Relaxed structures: Fm-3m TiN(100) on Fm-3m Ca(100)

8 cells of TiN(100) on 5 of Ca(100), with [010] along [01-3]; the film is strained by +3.8% and +3.8% in the plane and −1.3% along its normal. The learned potential PET-MAD placed the film on the substrate, for up to three pairs of terminations. DFT then relaxed up to 6 Å on each side of the interface, with the rest of the substrate held and the rest of the film rigid, and the same atoms of each slab alone.

The interface (25 Ca, 48 N and 48 Ti atoms), relaxed in r2SCAN+rVV10:
121
Lattice="3.928 7.8559 0 -7.8559 3.928 0 0 0 38.4" pbc="T T F"
Ca -3.929 3.919 7.189
Ca -0.001 3.919 7.189
Ca -3.929 7.847 7.189
Ca -0.001 7.847 7.189
Ca -3.929 11.775 7.189
Ca -1.967 1.96 9.873
Ca -5.895 5.888 9.873
Ca -1.967 5.888 9.873
Ca 1.961 5.888 9.873
Ca -1.967 9.816 9.873
Ca 0 0 12.633
Ca -3.928 3.928 12.633
Ca 0 3.928 12.633
Ca -3.928 7.856 12.633
Ca 0 7.856 12.633
Ca 1.985 5.918 15.345
Ca -1.959 9.809 15.259
Ca -1.99 2.013 15.376
Ca -5.844 5.864 15.467
Ca -2.006 5.865 15.522
Ca -0.37 0.373 18.278
Ca -4.304 3.193 18.308
Ca 0.452 4.019 18.297
Ca 0.102 7.514 18.273
Ca -3.657 8.647 18.295
N -0.66 0.446 20.681
N -4.576 2.459 20.677
N -1.678 3.424 20.721
N 1.231 4.316 20.668
N 0.244 7.31 20.68
N -3.66 9.223 20.673
Ti -2.614 1.562 20.826
N -5.586 5.318 20.759
Ti 2.207 6.224 20.787
N -2.69 6.343 20.761
Ti 0.337 2.375 20.918
Ti -6.49 3.406 20.872
Ti -0.827 5.35 20.896
Ti -4.648 7.18 20.923
Ti -1.721 8.262 20.88
Ti -3.617 4.458 20.976
N -2.652 1.429 22.811
N -6.579 3.371 22.832
Ti 1.252 4.424 22.849
N -0.71 5.35 22.846
N 2.238 6.311 22.79
Ti 0.348 7.332 22.823
Ti 3.18 8.223 22.829
N -1.681 8.3 22.834
Ti -3.677 9.327 22.832
Ti -4.62 2.337 22.852
N 0.29 2.392 22.855
Ti -1.643 3.336 22.89
N -3.637 4.378 22.884
Ti -5.666 5.311 22.913
Ti -2.618 6.391 22.915
N -4.639 7.294 22.855
N -0.706 0.422 24.93
Ti -2.666 1.464 24.902
N -4.622 2.394 24.941
Ti 0.3 2.423 24.923
Ti -6.558 3.384 24.91
Ti -3.638 4.379 24.934
N 1.264 4.37 24.939
Ti -0.732 5.314 24.917
Ti 2.249 6.293 24.894
Ti -4.623 7.28 24.921
N 0.294 7.315 24.929
Ti -1.701 8.288 24.913
N -3.651 9.275 24.933
N -1.68 3.377 24.954
N -5.61 5.34 24.966
N -2.661 6.331 24.966
Ti -0.7 0.434 27.011
N -2.66 1.416 26.989
Ti -4.628 2.398 27.011
N 0.286 2.398 26.989
N -6.588 3.38 26.989
Ti -1.682 3.38 27.011
N -3.642 4.362 26.989
Ti 1.264 4.362 27.011
Ti -5.61 5.344 27.011
N -0.696 5.344 26.989
Ti -2.664 6.326 27.011
N 2.25 6.326 26.989
N -4.624 7.308 26.989
Ti 0.282 7.308 27.011
N -1.678 8.29 26.989
Ti -3.646 9.272 27.011
N -0.697 0.434 29.09
Ti -2.661 1.415 29.071
N -4.625 2.398 29.09
Ti 0.284 2.397 29.071
Ti -6.59 3.379 29.071
N -1.679 3.38 29.09
Ti -3.643 4.361 29.071
N 1.267 4.362 29.09
N -5.607 5.344 29.09
Ti -0.698 5.343 29.071
N -2.661 6.326 29.09
Ti 2.248 6.325 29.071
Ti -4.625 7.306 29.071
N 0.285 7.308 29.09
Ti -1.68 8.289 29.071
N -3.643 9.272 29.09
Ti -0.696 0.432 31.036
Ti -4.624 2.396 31.036
Ti -1.678 3.378 31.036
Ti 1.268 4.36 31.036
Ti -5.606 5.342 31.036
Ti -2.66 6.324 31.036
Ti 0.286 7.306 31.036
Ti -3.642 9.27 31.036
N -2.658 1.417 31.186
N 0.288 2.399 31.186
N -6.586 3.381 31.186
N -3.64 4.363 31.186
N -0.694 5.345 31.186
N 2.252 6.327 31.186
N -4.622 7.309 31.186
N -1.676 8.291 31.186

The strained slab of Fm-3m TiN(100) alone (48 N and 48 Ti atoms), relaxed in r2SCAN+rVV10:
96
Lattice="3.928 7.8559 0 -7.8559 3.928 0 0 0 24" pbc="T T F"
N -0.699 0.435 6.787
N -4.627 2.4 6.787
N -1.681 3.382 6.787
N 1.265 4.364 6.787
N -5.609 5.346 6.787
N -2.663 6.327 6.787
N 0.283 7.309 6.787
N -3.645 9.273 6.787
Ti -2.663 1.417 6.925
Ti 0.283 2.399 6.925
Ti -6.591 3.381 6.925
Ti -3.645 4.363 6.925
Ti -0.699 5.345 6.925
Ti 2.247 6.327 6.925
Ti -4.627 7.309 6.925
Ti -1.681 8.291 6.925
Ti -0.699 0.435 8.918
N -2.663 1.417 8.865
Ti -4.627 2.399 8.918
N 0.283 2.399 8.865
N -6.59 3.381 8.865
Ti -1.68 3.381 8.918
N -3.644 4.363 8.865
Ti 1.266 4.363 8.918
Ti -5.609 5.345 8.918
N -0.699 5.345 8.865
Ti -2.662 6.327 8.918
N 2.247 6.327 8.865
N -4.626 7.309 8.865
Ti 0.284 7.309 8.918
N -1.68 8.291 8.865
Ti -3.644 9.273 8.918
N -0.698 0.435 10.988
Ti -2.662 1.418 10.957
N -4.626 2.4 10.988
Ti 0.284 2.4 10.957
Ti -6.59 3.382 10.957
N -1.68 3.381 10.988
Ti -3.644 4.364 10.957
N 1.266 4.364 10.988
N -5.608 5.346 10.988
Ti -0.698 5.346 10.957
N -2.662 6.327 10.988
Ti 2.248 6.328 10.957
Ti -4.626 7.309 10.957
N 0.284 7.309 10.988
Ti -1.68 8.291 10.957
N -3.644 9.273 10.988
N -2.66 1.418 13.03
N 0.286 2.4 13.03
N -6.588 3.382 13.03
N -3.642 4.364 13.03
N -0.696 5.346 13.03
N 2.25 6.328 13.03
N -4.624 7.31 13.03
N -1.678 8.292 13.03
Ti -0.7 0.435 13.051
Ti -4.628 2.399 13.051
Ti -1.682 3.381 13.051
Ti 1.264 4.363 13.051
Ti -5.61 5.345 13.051
Ti -2.664 6.327 13.051
Ti 0.282 7.309 13.051
Ti -3.646 9.273 13.051
N -0.697 0.435 15.131
Ti -2.662 1.416 15.111
N -4.625 2.399 15.131
Ti 0.284 2.398 15.111
Ti -6.59 3.38 15.111
N -1.679 3.381 15.131
Ti -3.644 4.362 15.111
N 1.267 4.363 15.131
N -5.607 5.345 15.131
Ti -0.698 5.344 15.111
N -2.661 6.327 15.131
Ti 2.248 6.326 15.111
Ti -4.626 7.308 15.111
N 0.285 7.309 15.131
Ti -1.68 8.29 15.111
N -3.643 9.273 15.131
Ti -0.696 0.434 17.077
Ti -4.624 2.398 17.077
Ti -1.678 3.38 17.077
Ti 1.268 4.362 17.077
Ti -5.606 5.344 17.077
Ti -2.66 6.326 17.077
Ti 0.286 7.308 17.077
Ti -3.642 9.272 17.077
N -2.658 1.418 17.226
N 0.288 2.4 17.226
N -6.586 3.382 17.226
N -3.64 4.364 17.226
N -0.694 5.346 17.226
N 2.252 6.329 17.226
N -4.622 7.311 17.226
N -1.676 8.293 17.226
